Relaxed structures: Fm-3m ZrN(100) on P212121 BaSiO3(001)

7 cells of ZrN(100) on 3 of BaSiO3(001), with [013] along [110]; the film is strained by +4.6% and −0.4% in the plane and −0.5% along its normal. The learned potential PET-MAD placed the film on the substrate, for up to three pairs of terminations. DFT then relaxed up to 6 Å on each side of the interface, with the rest of the substrate held and the rest of the film rigid, and the same atoms of each slab alone.

The interface (18 Ba, 42 N, 54 O, 18 Si and 42 Zr atoms), relaxed in r2SCAN+rVV10:
174
Lattice="4.5694 5.5765 0 -9.1388 5.5765 0 0 0 44.8" pbc="T T F"
O -1.097 2.272 7.214
O -5.666 7.848 7.214
O -1.096 7.848 7.214
Ba -3.311 3.793 7.505
Ba 1.258 3.793 7.505
Ba -3.311 9.37 7.505
O -5.672 5.154 8.001
O -1.102 5.154 8.001
O 3.467 5.154 8.001
Si -0.798 1.128 8.271
Si -5.368 6.704 8.271
Si -0.798 6.704 8.271
O 0.84 1.173 8.652
O -3.729 6.749 8.652
O 0.84 6.75 8.652
O -1.443 1.515 9.781
O -6.013 7.092 9.781
O -1.443 7.092 9.781
Si -7.636 7.233 10.099
Si -3.067 7.233 10.099
Si 1.502 7.233 10.099
O -3.364 3.227 10.289
O 1.205 3.227 10.289
O -3.364 8.803 10.289
Ba -5.594 4.535 10.955
Ba -1.025 4.535 10.955
Ba 3.545 4.535 10.955
O -7.98 6.241 11.304
O -3.41 6.241 11.304
O 1.159 6.241 11.304
O -1.158 3.43 13.338
O -5.727 9.006 13.338
O -1.158 9.006 13.338
Ba 1.054 1.756 13.661
Ba -3.515 7.333 13.661
Ba 1.054 7.333 13.661
O -5.74 6.024 14.249
O -1.171 6.024 14.249
O 3.398 6.024 14.249
Si -6.04 4.471 14.512
Si -1.471 4.471 14.512
Si 3.098 4.471 14.512
O -3.093 4.358 14.881
O 1.476 4.358 14.881
O -3.093 9.934 14.881
O -5.378 4.007 15.97
O -0.809 4.007 15.97
O -5.378 9.584 15.97
Si -3.756 3.893 16.339
Si 0.814 3.893 16.339
Si -3.756 9.47 16.339
O -3.456 2.341 16.602
O 1.114 2.341 16.602
O -3.456 7.917 16.602
Ba -1.231 1.032 17.19
Ba -5.8 6.609 17.19
Ba -1.231 6.609 17.19
O -8.012 4.935 17.513
O -3.443 4.935 17.513
O 1.127 4.935 17.513
O -4.94 7.641 19.367
O -1.166 7.796 19.491
Ba -3.395 3.614 19.746
Ba 0.798 3.768 19.9
O -1.181 1.811 20.035
Ba -3.309 9.529 19.968
O -1.474 5.274 20.5
O 2.914 4.812 20.75
O -5.188 5.252 20.656
Si -5.355 6.852 20.686
Si -1.142 6.821 20.775
O -6.95 7.146 20.983
Si 3.35 6.282 21.207
O 0.369 6.937 21.43
O -2.063 7.563 21.916
O 0.245 0.329 21.959
O -4.61 7.591 21.979
O 0.599 2.968 22.409
Si -7.855 7.108 22.402
O 2.545 6.761 22.594
Si 0.928 6.835 23.009
Si -3.3 7.491 23.009
Ba -1.608 4.035 23.281
Ba -5.562 4.586 23.323
Ba 3.025 3.944 23.397
O -6.923 6.837 23.672
O -3.876 2.654 23.766
O 0.414 5.537 23.767
O -3.335 6.099 23.791
O -3.248 8.876 23.807
N -2.042 4.039 26.009
N -5.375 4.811 26.005
Zr -4.017 2.79 26.118
N 1.217 3.251 26.06
Zr -0.026 5.253 26.137
N -8.654 5.617 26.09
Zr -3.349 5.998 26.101
N 1.901 6.434 26.129
Zr -6.711 6.845 26.101
N -1.423 7.212 26.099
N -4.781 8.02 26.107
Zr -2.847 9.192 26.133
Zr -0.749 2.016 26.25
Zr 3.127 4.465 26.384
N -4.048 2.856 28.339
Zr -2.088 4.076 28.344
Zr -5.355 4.81 28.323
N -0.129 5.235 28.347
N -3.393 6.019 28.329
N -6.644 6.814 28.328
N -2.741 9.186 28.339
N -0.788 2.042 28.366
Zr 1.174 3.228 28.397
N 3.145 4.442 28.447
Zr -8.561 5.604 28.404
Zr 1.788 6.469 28.409
Zr -1.438 7.231 28.361
Zr -4.686 7.957 28.378
Zr -0.78 2.041 30.634
Zr -4.044 2.837 30.634
N 1.178 3.236 30.634
N -2.086 4.032 30.634
Zr 3.137 4.431 30.634
N -5.35 4.829 30.634
Zr -0.127 5.227 30.634
N -8.614 5.625 30.634
Zr -3.391 6.024 30.634
N 1.831 6.422 30.634
Zr -6.655 6.82 30.634
N -1.433 7.219 30.634
N -4.697 8.015 30.634
Zr -2.739 9.21 30.634
N -0.78 2.041 32.913
N -4.044 2.837 32.913
Zr 1.178 3.236 32.913
Zr -2.086 4.032 32.913
N 3.137 4.431 32.913
Zr -5.35 4.829 32.913
N -0.127 5.227 32.913
Zr -8.614 5.625 32.913
N -3.391 6.024 32.913
Zr 1.831 6.422 32.913
N -6.655 6.82 32.913
Zr -1.433 7.219 32.913
Zr -4.697 8.015 32.913
N -2.739 9.21 32.913
Zr -0.781 2.04 35.176
Zr -4.045 2.837 35.176
N 1.18 3.234 35.212
N -2.084 4.031 35.212
Zr 3.136 4.43 35.176
N -5.348 4.828 35.212
Zr -0.128 5.227 35.176
N -8.612 5.624 35.212
Zr -3.392 6.024 35.176
N 1.832 6.421 35.212
Zr -6.656 6.82 35.176
N -1.431 7.218 35.212
N -4.695 8.014 35.212
Zr -2.739 9.21 35.176
Zr 1.179 3.236 37.347
Zr -2.085 4.033 37.347
Zr -5.349 4.829 37.347
Zr -8.613 5.626 37.347
Zr 1.831 6.423 37.347
Zr -1.433 7.219 37.347
Zr -4.696 8.016 37.347
N -0.776 2.04 37.527
N -4.04 2.837 37.527
N 3.14 4.43 37.527
N -0.124 5.227 37.527
N -3.388 6.023 37.527
N -6.652 6.82 37.527
N -2.735 9.21 37.527

The strained slab of Fm-3m ZrN(100) alone (42 N and 42 Zr atoms), relaxed in r2SCAN+rVV10:
84
Lattice="4.5694 5.5765 0 -9.1388 5.5765 0 0 0 25.6" pbc="T T F"
N 1.163 3.222 7.094
N -2.101 4.019 7.093
N -5.364 4.815 7.093
N -8.629 5.611 7.094
N 1.816 6.408 7.094
N -1.448 7.205 7.094
N -4.712 8.002 7.093
Zr -0.796 2.027 7.243
Zr -4.06 2.824 7.243
Zr 3.121 4.417 7.243
Zr -0.143 5.214 7.243
Zr -3.406 6.01 7.243
Zr -6.671 6.807 7.243
Zr -2.754 9.197 7.243
N -0.796 2.027 9.371
N -4.06 2.824 9.371
Zr 1.163 3.222 9.418
Zr -2.101 4.018 9.418
N 3.121 4.417 9.371
Zr -5.365 4.815 9.418
N -0.143 5.214 9.371
Zr -8.629 5.612 9.418
N -3.407 6.01 9.371
Zr 1.816 6.408 9.418
N -6.671 6.807 9.371
Zr -1.449 7.205 9.418
Zr -4.712 8.002 9.418
N -2.754 9.197 9.371
Zr -0.796 2.027 11.661
Zr -4.06 2.824 11.661
N 1.163 3.222 11.661
N -2.101 4.019 11.661
Zr 3.121 4.417 11.661
N -5.365 4.815 11.661
Zr -0.143 5.214 11.661
N -8.629 5.612 11.661
Zr -3.407 6.01 11.661
N 1.815 6.409 11.661
Zr -6.671 6.807 11.661
N -1.449 7.205 11.661
N -4.712 8.002 11.661
Zr -2.754 9.197 11.661
N -0.796 2.027 13.94
N -4.06 2.824 13.94
Zr 1.163 3.222 13.94
Zr -2.101 4.019 13.94
N 3.121 4.417 13.94
Zr -5.365 4.815 13.94
N -0.143 5.214 13.94
Zr -8.629 5.612 13.94
N -3.407 6.01 13.94
Zr 1.815 6.409 13.94
N -6.671 6.807 13.94
Zr -1.449 7.205 13.94
Zr -4.712 8.002 13.94
N -2.754 9.197 13.94
Zr -0.797 2.027 16.203
Zr -4.06 2.823 16.203
N 1.164 3.221 16.238
N -2.1 4.017 16.238
Zr 3.12 4.417 16.203
N -5.364 4.814 16.238
Zr -0.144 5.213 16.203
N -8.628 5.611 16.238
Zr -3.408 6.01 16.203
N 1.817 6.407 16.238
Zr -6.671 6.807 16.203
N -1.447 7.204 16.238
N -4.711 8.001 16.238
Zr -2.755 9.197 16.203
Zr 1.163 3.222 18.374
Zr -2.101 4.019 18.374
Zr -5.365 4.816 18.374
Zr -8.629 5.612 18.374
Zr 1.816 6.409 18.374
Zr -1.448 7.206 18.374
Zr -4.712 8.002 18.374
N -0.792 2.026 18.553
N -4.056 2.823 18.553
N 3.124 4.416 18.553
N -0.139 5.213 18.553
N -3.403 6.01 18.553
N -6.667 6.806 18.553
N -2.751 9.196 18.553
